Relaxed point defects in Ag2CdGeTeSe3 (P1)

Each is one defect in a periodic cell, named by the atoms that it adds and removes. Nearby atoms may have rearranged, and its site needn't be the most stable one. Unless it was free, the lattice is the bulk crystal's, which may come from another functional.

Cd in place of one Ge atom (Ag12Cd7Ge5Se18Te6, charge -2), loosely relaxed in r2SCAN+rVV10:
48
Lattice="3.06 9.2574 5.6989 -3.0387 -9.3398 5.8191 12.0718 0.042 0.0218" pbc="T T T"
Se 10.522 -1.48 1.107
Se 4.496 -1.524 1.273
Te 1.479 1.761 1.641
Te 7.587 1.822 1.557
Cd 9.009 -0.209 2.84
Cd 2.837 -0.217 2.891
Ag -0.465 -2.867 2.994
Ag 5.599 -2.919 3.136
Ag 11.664 3.251 3.118
Ag 5.679 3.238 3.158
Se 4.673 -5.011 4.338
Se -1.463 -4.84 4.264
Se 4.642 1.213 4.345
Se 10.679 1.189 4.387
Se 13.495 4.642 4.423
Se 1.352 -1.658 4.516
Se 7.424 -1.553 4.452
Se 7.475 4.678 4.451
Ag 9.383 3.112 5.584
Ag 3.36 -3.169 5.673
Ag 9.329 -3.054 5.665
Ge 6.157 0.004 5.735
Ag 3.338 3.095 5.662
Ge 6.194 6.219 5.747
Ge 12.219 6.18 5.706
Cd 0.196 -6.186 5.798
Ge 6.143 -6.216 5.797
Ge 0.099 -0.077 5.782
Se 7.566 1.52 6.887
Se 7.535 -4.715 7.008
Se 1.474 1.473 6.956
Se 1.693 -4.573 7.169
Te 10.553 4.929 7.235
Te 4.579 -1.335 7.266
Te 4.611 4.891 7.319
Te 10.585 -1.319 7.399
Cd 5.978 -3.329 8.612
Cd 5.974 2.774 8.585
Cd 12.045 2.99 8.606
Cd 0.03 -3.347 8.66
Ag 2.658 0.107 8.804
Ag 8.623 0.171 8.832
Se 7.718 -1.921 10.082
Se 4.574 1.303 10.111
Se 1.67 -1.861 10.175
Se 10.458 1.527 10.156
Ag 6.4 -0.095 11.386
Ag 0.313 0.027 11.397

Ge in place of one Se atom (Ag12Cd6Ge7Se17Te6, charge -2), loosely relaxed in r2SCAN+rVV10:
48
Lattice="3.06 9.2574 5.6989 -3.0387 -9.3398 5.8191 12.0718 0.042 0.0218" pbc="T T T"
Se 10.66 -1.559 1.046
Se 4.603 -1.596 1.292
Te 1.533 1.726 1.494
Te 7.557 1.806 1.479
Cd 9.074 -0.222 2.705
Cd 3.067 -0.163 2.879
Ag 11.628 3.252 2.932
Ag -0.413 -2.936 3.037
Ag 5.838 -2.934 3.159
Ag 5.74 3.241 3.18
Se 10.739 1.212 4.268
Se 13.46 4.623 4.292
Se -1.372 -4.934 4.424
Se 4.584 -4.804 4.422
Se 1.416 -1.583 4.416
Se 7.571 -1.464 4.416
Se 4.742 1.172 4.409
Se 7.513 4.463 4.692
Ag 3.487 3.217 5.424
Ge 12.252 6.182 5.618
Ge 6.231 6.27 5.636
Ag 9.3 -3.024 5.66
Ge 0.152 -0.028 5.708
Ge 0.113 -6.288 5.772
Ge 6.068 -6.118 5.777
Ag 9.491 2.907 5.808
Ag 3.204 -3.082 5.856
Ge 6.04 -0.278 6.007
Se 1.548 1.593 6.75
Se 1.459 -4.855 7.04
Se 7.405 -4.581 7.023
Se 7.534 1.459 6.989
Te 4.622 4.94 7.222
Te 10.638 -1.26 7.323
Te 10.729 4.869 7.255
Te 3.92 -1.471 7.955
Cd 6.067 2.946 8.539
Cd 12.136 2.867 8.63
Cd 0.047 -3.318 8.669
Cd 5.772 -3.421 8.767
Ag 8.708 0.176 8.889
Ag 2.05 0.604 9.078
Ge 1.878 -1.904 9.76
Se 7.698 -1.927 10.051
Se 4.424 1.511 10.056
Se 10.472 1.601 10.259
Ag 0.513 -0.211 11.195
Ag 6.258 -0.071 11.334

Ge in place of one Te atom (Ag12Cd6Ge7Se18Te5, charge -2), loosely relaxed in r2SCAN+rVV10:
48
Lattice="3.06 9.2574 5.6989 -3.0387 -9.3398 5.8191 12.0718 0.042 0.0218" pbc="T T T"
Se 10.592 -1.489 1.189
Se 4.459 -1.623 1.266
Ge 1.371 1.878 1.513
Te 7.574 1.831 1.58
Cd 2.748 0.034 2.548
Cd 9.064 -0.158 2.882
Ag 11.831 3.237 2.853
Ag -0.303 -2.86 3.074
Ag 5.701 -2.921 3.13
Ag 5.532 3.237 3.109
Se -1.266 -4.926 4.333
Se 4.661 1.104 4.265
Se 4.632 -4.948 4.351
Se 1.476 -1.496 4.426
Se 10.751 1.311 4.356
Se 7.441 4.603 4.389
Se 13.445 4.636 4.378
Se 7.498 -1.556 4.488
Ag 3.333 3.025 5.475
Ag 3.277 -3.113 5.682
Ag 9.407 -3.133 5.688
Ge 0.151 -0.024 5.73
Ge 6.175 -0.004 5.749
Ag 9.325 3.091 5.654
Ge 6.179 6.139 5.713
Ge 12.255 6.212 5.739
Ag -2.518 -9.264 5.829
Ge 6.095 -6.191 5.792
Ge -0.059 -6.336 5.974
Se 1.51 -4.748 6.952
Se 7.452 -4.637 6.974
Se 1.51 1.497 6.962
Se 7.552 1.495 6.997
Te 4.547 4.798 7.219
Te 4.554 -1.31 7.315
Te 10.653 -1.312 7.342
Te 10.646 4.868 7.284
Cd 0.005 -3.422 8.612
Cd 5.946 2.815 8.643
Cd 5.978 -3.279 8.687
Cd 12.11 2.947 8.71
Ag 8.747 0.145 8.876
Ag 2.636 0.158 8.887
Se 1.679 -1.954 10.103
Se 7.702 -1.859 10.163
Se 4.418 1.479 10.264
Se 10.495 1.546 10.261
Ag 6.268 -0.054 11.455

Ge in place of one Te atom (Ag12Cd6Ge7Se18Te5, charge -1, atomic moments summing to 0.6 μB), loosely relaxed in r2SCAN+rVV10:
48
Lattice="3.06 9.2574 5.6989 -3.0387 -9.3398 5.8191 12.0718 0.042 0.0218" pbc="T T T"
Ag 0.32 0.034 0.028
Se 10.522 -1.559 1.226
Se 4.496 -1.632 1.294
Ge 1.371 1.888 1.478
Te 7.577 1.822 1.577
Cd 2.725 -0.031 2.522
Ag 11.883 3.263 2.839
Cd 9.038 -0.157 2.904
Ag -0.297 -2.875 3.09
Ag 5.582 3.26 3.103
Ag 5.698 -2.948 3.173
Se 4.655 1.125 4.215
Se -1.269 -4.946 4.329
Se 10.781 1.312 4.309
Se 4.652 -4.991 4.37
Se 1.479 -1.508 4.423
Se 7.447 4.628 4.398
Se 13.49 4.655 4.4
Se 7.481 -1.553 4.506
Ag 3.374 3.002 5.531
Ag 9.318 3.036 5.641
Ag 9.407 -3.151 5.683
Ag 3.286 -3.136 5.675
Ge 0.151 -0.023 5.711
Ge 6.134 -0.005 5.729
Ge 6.196 6.155 5.732
Ge 12.203 6.18 5.713
Ge 6.121 -6.197 5.828
Ge -0.015 -6.291 5.953
Se 1.512 1.497 6.943
Se 1.489 -4.72 6.996
Se 7.461 -4.621 6.982
Se 7.518 1.488 6.978
Te 4.557 4.812 7.227
Te 4.543 -1.316 7.305
Te 10.641 -1.307 7.309
Te 10.602 4.851 7.263
Cd 5.94 2.82 8.638
Cd 0.016 -3.331 8.66
Cd 5.979 -3.264 8.688
Cd 12.11 2.95 8.668
Ag 8.78 0.174 8.844
Ag 2.668 0.168 8.853
Se 7.723 -1.841 10.131
Se 1.694 -1.875 10.164
Se 4.423 1.493 10.276
Se 10.542 1.54 10.271
Ag 6.272 -0.066 11.464

Ge in place of one Ag atom (Ag11Cd6Ge7Se18Te6, charge +3), loosely relaxed in r2SCAN+rVV10:
48
Lattice="3.06 9.2574 5.6989 -3.0387 -9.3398 5.8191 12.0718 0.042 0.0218" pbc="T T T"
Se 4.451 -1.701 1.167
Se 10.498 -1.521 1.159
Te 7.71 1.648 1.495
Te 1.482 1.81 1.541
Cd 2.901 -0.247 2.747
Ge 6.017 3.086 2.9
Ag 11.636 3.359 3.049
Ag 5.606 -2.976 3.102
Ag -0.379 -2.799 3.073
Cd 9.172 -0.366 3.096
Se 4.754 1.48 4.221
Se 10.821 1.252 4.317
Se 7.4 4.569 4.265
Se -1.201 -4.929 4.405
Se 4.511 -4.898 4.452
Se 1.463 -1.571 4.519
Se 7.364 -1.597 4.483
Se 13.407 4.641 4.471
Ag 9.429 3.111 5.541
Ge 6.13 -6.06 5.717
Ag 9.372 -3.103 5.651
Ag 3.187 3.042 5.667
Ge 5.981 6.136 5.726
Ge 12.133 6.203 5.729
Ge 0.123 -6.353 5.803
Ag 3.289 -3.049 5.83
Ge 0.159 -0.024 5.789
Ge 6.289 0.07 5.762
Se 7.663 1.568 6.94
Se 7.515 -4.633 6.975
Se 1.482 1.511 7.013
Se 1.616 -4.878 7.23
Te 10.63 -1.347 7.326
Te 4.529 -1.071 7.278
Te 4.472 4.807 7.309
Te 10.568 4.868 7.29
Cd 5.95 -3.163 8.478
Cd 6.023 2.843 8.557
Cd -0.118 -3.369 8.733
Cd 12.073 2.981 8.709
Ag 8.713 0.089 8.81
Ag 2.557 0.176 8.918
Se 1.622 -1.904 10.08
Se 7.625 -1.873 10.112
Se 4.475 1.446 10.179
Se 10.405 1.562 10.219
Ag 6.215 -0.119 11.427
Ag 0.262 -0.049 11.38

Ge in place of one Ag atom (Ag11Cd6Ge7Se18Te6, charge +1), loosely relaxed in r2SCAN+rVV10:
48
Lattice="3.06 9.2574 5.6989 -3.0387 -9.3398 5.8191 12.0718 0.042 0.0218" pbc="T T T"
Se 10.648 -1.456 1.142
Se 4.555 -1.58 1.211
Te 1.4 1.58 1.342
Te 7.563 1.852 1.541
Cd 2.94 -0.282 2.841
Cd 9.042 -0.119 2.858
Ag 11.73 3.263 2.985
Ag -0.357 -2.896 3.065
Ag 5.624 -2.916 3.149
Ag 5.697 3.265 3.148
Se 4.644 1.201 4.305
Se -1.379 -4.922 4.378
Se 4.531 -4.841 4.432
Se 10.752 1.281 4.369
Se 13.502 4.614 4.436
Se 1.387 -1.587 4.511
Se 7.445 -1.512 4.453
Se 7.585 4.529 4.474
Ag 3.372 3.052 5.636
Ag 9.351 -3.003 5.685
Ge 12.266 6.24 5.664
Ge 0.052 -6.256 5.756
Ge 6.044 -6.052 5.824
Ag 3.212 -3.077 5.831
Ge 0.128 -0.019 5.778
Ge 6.144 0.009 5.756
Ag 9.527 3.109 5.753
Ge 6.332 6.026 5.801
Se 7.534 1.537 6.931
Se 1.434 -4.822 7.046
Se 7.521 -4.621 7.004
Se 1.536 1.471 6.985
Te 4.614 4.833 7.307
Te 10.716 5.028 7.329
Te 4.575 -1.276 7.382
Te 10.608 -1.25 7.4
Cd -0.089 -3.371 8.612
Cd 6.005 2.824 8.649
Cd 12.07 2.945 8.585
Cd 5.978 -3.304 8.675
Ag 2.518 0.032 8.896
Ag 8.62 0.197 8.852
Se 7.721 -1.867 10.108
Se 1.789 -2.11 10.161
Se 4.369 1.435 10.19
Se 10.325 1.714 10.15
Ge 0.188 -0.136 10.891
Ag 6.35 -0.019 11.393

Ge in place of one Ag atom (Ag11Cd6Ge7Se18Te6, charge +2, atomic moments summing to 0.7 μB), loosely relaxed in r2SCAN+rVV10:
48
Lattice="3.06 9.2574 5.6989 -3.0387 -9.3398 5.8191 12.0718 0.042 0.0218" pbc="T T T"
Se 4.474 -1.632 1.22
Se 10.501 -1.495 1.204
Te 1.51 1.833 1.514
Te 7.595 1.777 1.564
Cd 2.887 -0.218 2.785
Ag -0.372 -2.862 3.046
Cd 9.052 -0.248 3.003
Ge 5.845 3.239 3.034
Ag 5.61 -2.961 3.127
Ag 11.678 3.347 3.067
Se -1.306 -4.948 4.332
Se 4.743 1.244 4.272
Se 10.797 1.246 4.305
Se 4.556 -4.937 4.405
Se 7.517 4.636 4.398
Se 1.429 -1.589 4.486
Se 7.414 -1.621 4.489
Se 13.463 4.649 4.469
Ag 3.307 2.999 5.606
Ag 9.445 3.071 5.587
Ge 0.093 -6.277 5.743
Ag 3.32 -3.065 5.735
Ag 9.386 -3.108 5.668
Ge 6.1 6.163 5.725
Ge 12.188 6.214 5.735
Ge 6.109 -6.091 5.78
Ge 0.143 -0.038 5.766
Ge 6.232 -0.033 5.789
Se 7.604 1.516 6.921
Se 1.515 -4.744 7.007
Se 7.526 -4.648 6.996
Se 1.47 1.512 6.975
Te 10.607 -1.31 7.333
Te 4.536 -1.21 7.338
Te 4.532 4.815 7.258
Te 10.576 4.891 7.274
Cd 6.023 -3.206 8.583
Cd 6.004 2.826 8.552
Cd -0.107 -3.359 8.663
Cd 12.004 2.92 8.669
Ag 8.7 0.138 8.831
Ag 2.546 0.162 8.877
Se 1.664 -1.938 10.07
Se 7.677 -1.838 10.154
Se 4.44 1.455 10.17
Se 10.404 1.536 10.274
Ag 0.3 -0.083 11.382
Ag 6.242 -0.071 11.456

Ge in place of one Cd atom (Ag12Cd5Ge7Se18Te6, charge +2), loosely relaxed in r2SCAN+rVV10:
48
Lattice="3.06 9.2574 5.6989 -3.0387 -9.3398 5.8191 12.0718 0.042 0.0218" pbc="T T T"
Se 4.449 -1.607 1.12
Se 10.559 -1.47 1.241
Te 1.52 1.713 1.527
Te 7.538 1.857 1.539
Cd 2.986 -0.278 2.87
Cd 8.956 -0.137 2.888
Ag 5.637 -2.927 3.039
Ag -0.398 -2.918 3.078
Ag 11.765 3.247 3.09
Ag 5.607 3.282 3.067
Se 4.716 1.175 4.29
Se 13.628 4.812 4.284
Se -1.401 -4.915 4.404
Se 4.641 -4.912 4.391
Se 10.742 1.219 4.387
Se 7.46 4.567 4.406
Se 1.422 -1.639 4.501
Se 7.428 -1.586 4.475
Ag 3.382 3.07 5.517
Ag 9.408 3.106 5.638
Ag 9.3 -3.069 5.749
Ge 0.216 -0.022 5.737
Ge 6.173 6.034 5.726
Ge 12.236 6.328 5.705
Ge 0.007 -6.229 5.801
Ge 6.121 -6.186 5.802
Ag 3.333 -3.15 5.771
Ge 6.167 -0.027 5.768
Se 7.586 1.486 6.936
Se 1.541 1.551 6.91
Se 7.533 -4.727 7.042
Se 1.343 -4.614 7.143
Te 10.691 4.92 7.233
Te 4.539 4.81 7.286
Te 10.674 -1.357 7.43
Te 4.571 -1.29 7.376
Cd 5.962 -3.348 8.627
Cd 6.036 2.829 8.604
Cd 12.054 2.905 8.629
Ge 0.012 -3.226 8.68
Ag 2.598 0.176 8.835
Ag 8.626 0.133 8.856
Se 1.621 -1.96 10.023
Se 7.659 -1.875 10.113
Se 4.405 1.52 10.23
Se 10.431 1.531 10.171
Ag 0.27 -0.061 11.298
Ag 6.316 -0.033 11.421

Ge in place of one Cd atom (Ag12Cd5Ge7Se18Te6, charge +1, atomic moments summing to 0.7 μB), relaxed in r2SCAN+rVV10:
48
Lattice="3.06 9.2574 5.6989 -3.0387 -9.3398 5.8191 12.0718 0.042 0.0218" pbc="T T T"
Se 4.52 -1.579 1.217
Se 10.533 -1.515 1.226
Te 1.536 1.762 1.534
Te 7.544 1.866 1.558
Cd 2.97 -0.238 2.874
Cd 8.964 -0.15 2.857
Ag -0.388 -2.921 3.074
Ag 5.657 -2.935 3.116
Ag 5.592 3.332 3.069
Ag 11.723 3.279 3.065
Se 4.715 1.21 4.299
Se 10.728 1.24 4.343
Se -1.379 -4.958 4.36
Se 4.647 -4.952 4.382
Se 7.449 4.61 4.422
Se 13.522 4.722 4.379
Se 1.411 -1.615 4.49
Se 7.452 -1.569 4.482
Ag 3.376 3.093 5.545
Ag 9.381 3.097 5.615
Ag 3.332 -3.159 5.743
Ag 9.328 -3.106 5.72
Ge 0.162 -0.021 5.725
Ge 6.21 6.139 5.745
Ge 12.197 6.251 5.725
Ge 0.053 -6.244 5.775
Ge 6.124 -6.201 5.806
Ge 6.17 -0.015 5.757
Se 1.517 1.53 6.904
Se 7.565 1.503 6.941
Se 1.387 -4.658 7.034
Se 7.521 -4.703 7.01
Te 4.571 -1.303 7.34
Te 4.575 4.851 7.279
Te 10.629 4.891 7.268
Te 10.634 -1.32 7.364
Cd 5.965 -3.339 8.635
Cd 6.005 2.837 8.602
Cd 12.042 2.888 8.623
Ge 0.005 -3.271 8.7
Ag 8.65 0.141 8.84
Ag 2.598 0.161 8.806
Se 1.685 -1.912 10.093
Se 7.678 -1.885 10.111
Se 4.421 1.473 10.212
Se 10.445 1.51 10.198
Ag 0.29 -0.069 11.358
Ag 6.354 -0.043 11.432
